Relaxed structures: monolayer SnSe2 on Mo(100)

The learned potential PET-MAD placed the sheet on the contact. DFT then relaxed the sheet and the contact's outer planes.

The sheet on a slab of the contact (Mo90Se24Sn12), relaxed in r2SCAN+rVV10:
126
Lattice="0 13.2197 0 -11.4486 -6.6098 0 0 0 28.1291" pbc="T T F"
Mo -9.159 -2.203 7.057
Mo -4.579 -2.203 7.057
Mo -6.869 0 7.057
Mo -2.29 0 7.057
Mo -9.159 2.203 7.057
Mo -4.579 2.203 7.057
Mo 0 2.203 7.057
Mo -6.869 4.407 7.057
Mo -2.29 4.407 7.057
Mo -9.159 6.61 7.057
Mo -4.579 6.61 7.057
Mo 0 6.61 7.057
Mo -6.869 8.813 7.057
Mo -2.29 8.813 7.057
Mo 0 11.016 7.057
Mo -9.159 -4.407 8.395
Mo -6.869 -2.203 8.395
Mo -9.159 0 8.395
Mo -4.579 0 8.395
Mo 0 0 8.395
Mo -6.869 2.203 8.395
Mo -2.29 2.203 8.395
Mo -9.159 4.407 8.395
Mo -4.579 4.407 8.395
Mo 0 4.407 8.395
Mo -6.869 6.61 8.395
Mo -2.29 6.61 8.395
Mo -4.579 8.813 8.395
Mo 0 8.813 8.395
Mo -2.29 11.016 8.395
Mo -9.159 -2.203 10.053
Mo -4.579 -2.203 10.053
Mo -6.869 0 10.053
Mo -2.29 0 10.053
Mo -9.159 2.203 10.053
Mo -4.579 2.203 10.053
Mo 0 2.203 10.053
Mo -6.869 4.407 10.053
Mo -2.29 4.407 10.053
Mo -9.159 6.61 10.053
Mo -4.579 6.61 10.053
Mo 0 6.61 10.053
Mo -6.869 8.813 10.053
Mo -2.29 8.813 10.053
Mo 0 11.016 10.053
Mo -9.159 -4.407 11.539
Mo -6.869 -2.203 11.539
Mo -9.159 0 11.539
Mo -4.579 0 11.539
Mo 0 0 11.539
Mo -6.869 2.203 11.539
Mo -2.29 2.203 11.539
Mo -9.159 4.407 11.539
Mo -4.579 4.407 11.539
Mo 0 4.407 11.539
Mo -6.869 6.61 11.539
Mo -2.29 6.61 11.539
Mo -4.579 8.813 11.539
Mo 0 8.813 11.539
Mo -2.29 11.016 11.539
Mo -9.15 -2.23 13.119
Mo -4.632 -2.179 13.135
Mo -11.424 -0.026 13.135
Mo -6.874 0.009 13.146
Mo -2.326 -0.039 13.134
Mo -4.551 2.217 13.126
Mo -0.035 2.207 13.146
Mo -4.585 6.609 13.146
Mo -6.877 8.822 13.123
Mo -2.296 8.825 13.122
Mo -9.162 2.214 13.151
Mo -11.43 4.406 13.171
Mo -6.86 4.391 13.16
Mo -2.29 4.425 13.151
Mo -9.152 6.612 13.154
Mo -9.11 -0.017 14.508
Mo -0.005 4.414 14.53
Mo -2.319 11 14.505
Mo -9.031 -4.414 14.636
Mo -6.911 -2.3 14.636
Mo -4.686 0.074 14.59
Mo -2.211 2.159 14.616
Mo -9.043 4.402 14.637
Mo -4.601 4.483 14.611
Mo -11.421 6.603 14.639
Mo -4.744 8.84 14.607
Mo -11.432 2.194 14.681
Mo -6.839 2.242 14.676
Mo -6.87 6.625 14.722
Mo -2.285 6.662 14.65
Se -9.319 -2.096 15.983
Se -4.415 -2.123 15.96
Se -9.147 1.988 16.013
Se -2.183 4.322 15.955
Se -9.276 6.663 16.04
Se -4.456 6.749 16.026
Se -0.345 10.986 16.044
Se -6.776 4.396 16.086
Se -6.883 8.837 16.163
Se -1.248 1.058 16.621
Se -5.421 1.235 16.619
Se -1.071 7.617 16.65
Sn -3.117 -0.212 18.741
Sn -0.957 3.276 18.828
Sn -4.94 3.468 18.793
Sn -10.551 -0.165 18.872
Sn -6.984 -0.199 18.911
Sn -8.799 3.517 18.942
Sn -1.293 9.872 18.901
Sn -3.15 6.553 19.132
Sn -10.591 6.548 19.182
Sn -5.076 9.788 19.258
Sn -8.685 -3.345 19.358
Sn -6.884 6.603 19.411
Se -3.024 2.122 20.103
Se -6.848 2.166 20.206
Se -10.709 2.153 20.255
Se -1.093 5.484 20.441
Se -5.024 -1.073 20.538
Se -1.215 12.087 20.477
Se -10.768 -4.444 20.67
Se -3.004 8.764 20.659
Se -8.802 -1.089 20.784
Se -4.934 5.385 20.792
Se -8.801 5.418 20.883
Se -6.861 8.771 21.015

The sheet on a slab of the contact (Mo105Se24Sn12), relaxed in r2SCAN+rVV10:
141
Lattice="0 13.2197 0 -11.4486 -6.6098 0 0 0 29.7153" pbc="T T F"
Mo -9.159 -4.407 7.058
Mo -6.869 -2.203 7.058
Mo -9.159 0 7.058
Mo -4.579 0 7.058
Mo 0 0 7.058
Mo -6.869 2.203 7.058
Mo -2.29 2.203 7.058
Mo -9.159 4.407 7.058
Mo -4.579 4.407 7.058
Mo 0 4.407 7.058
Mo -6.869 6.61 7.058
Mo -2.29 6.61 7.058
Mo -4.579 8.813 7.058
Mo 0 8.813 7.058
Mo -2.29 11.016 7.058
Mo -9.159 -2.203 8.412
Mo -4.579 -2.203 8.412
Mo -6.869 0 8.412
Mo -2.29 0 8.412
Mo -9.159 2.203 8.412
Mo -4.579 2.203 8.412
Mo 0 2.203 8.412
Mo -6.869 4.407 8.412
Mo -2.29 4.407 8.412
Mo -9.159 6.61 8.412
Mo -4.579 6.61 8.412
Mo 0 6.61 8.412
Mo -6.869 8.813 8.412
Mo -2.29 8.813 8.412
Mo 0 11.016 8.412
Mo -9.159 -4.407 10.02
Mo -6.869 -2.203 10.02
Mo -9.159 0 10.02
Mo -4.579 0 10.02
Mo 0 0 10.02
Mo -6.869 2.203 10.02
Mo -2.29 2.203 10.02
Mo -9.159 4.407 10.02
Mo -4.579 4.407 10.02
Mo 0 4.407 10.02
Mo -6.869 6.61 10.02
Mo -2.29 6.61 10.02
Mo -4.579 8.813 10.02
Mo 0 8.813 10.02
Mo -2.29 11.016 10.02
Mo -9.159 -2.203 11.576
Mo -4.579 -2.203 11.576
Mo -6.869 0 11.576
Mo -2.29 0 11.576
Mo -9.159 2.203 11.576
Mo -4.579 2.203 11.576
Mo 0 2.203 11.576
Mo -6.869 4.407 11.576
Mo -2.29 4.407 11.576
Mo -9.159 6.61 11.576
Mo -4.579 6.61 11.576
Mo 0 6.61 11.576
Mo -6.869 8.813 11.576
Mo -2.29 8.813 11.576
Mo 0 11.016 11.576
Mo -9.159 -4.407 13.128
Mo -6.869 -2.203 13.128
Mo -9.159 0 13.128
Mo -4.579 0 13.128
Mo 0 0 13.128
Mo -6.869 2.203 13.128
Mo -2.29 2.203 13.128
Mo -9.159 4.407 13.128
Mo -4.579 4.407 13.128
Mo 0 4.407 13.128
Mo -6.869 6.61 13.128
Mo -2.29 6.61 13.128
Mo -4.579 8.813 13.128
Mo 0 8.813 13.128
Mo -2.29 11.016 13.128
Mo -4.564 2.224 14.644
Mo -6.879 8.812 14.639
Mo -9.147 -2.234 14.655
Mo -4.635 -2.173 14.676
Mo -11.439 -0.028 14.665
Mo -6.872 0.004 14.698
Mo -2.318 -0.035 14.666
Mo -9.164 2.206 14.689
Mo -0.024 2.208 14.689
Mo -11.43 4.394 14.702
Mo -6.868 4.389 14.698
Mo -2.296 4.402 14.678
Mo -9.16 6.609 14.703
Mo -4.586 6.605 14.699
Mo -2.306 8.82 14.669
Mo -9.114 -0.036 16.075
Mo -0.005 4.423 16.106
Mo -2.337 10.991 16.075
Mo -8.99 -4.393 16.233
Mo -6.932 -2.343 16.24
Mo -4.657 0.111 16.163
Mo -2.211 2.104 16.218
Mo -9.017 4.395 16.199
Mo -4.595 4.46 16.197
Mo -11.439 6.597 16.223
Mo -2.244 6.637 16.224
Mo -4.8 8.873 16.216
Mo -11.436 2.178 16.28
Mo -6.816 2.237 16.282
Mo -6.87 6.673 16.345
Se -4.455 -2.1 17.516
Se -2.19 4.306 17.499
Se -9.31 -2.107 17.564
Se -9.137 1.964 17.575
Se -9.264 6.658 17.582
Se -4.466 6.742 17.554
Se -0.368 10.978 17.598
Se -6.77 4.403 17.657
Se -6.88 8.823 17.825
Se -1.21 1.065 18.21
Se -5.386 1.268 18.206
Se -1.086 7.623 18.225
Sn -3.106 -0.198 20.33
Sn -6.985 -0.206 20.448
Sn -0.959 3.306 20.413
Sn -4.933 3.493 20.367
Sn -10.561 -0.139 20.467
Sn -8.816 3.535 20.505
Sn -1.298 9.897 20.509
Sn -3.167 6.568 20.733
Sn -10.587 6.555 20.775
Sn -8.694 -3.335 20.942
Sn -5.064 9.804 20.851
Sn -6.881 6.605 21.011
Se -3.025 2.142 21.682
Se -6.857 2.171 21.737
Se -10.708 2.175 21.849
Se -1.097 5.503 22.033
Se -5.032 -1.045 22.108
Se -1.214 12.106 22.082
Se -10.778 -4.43 22.254
Se -3.004 8.78 22.266
Se -8.802 -1.067 22.351
Se -4.935 5.383 22.398
Se -8.802 5.412 22.471
Se -6.862 8.79 22.596
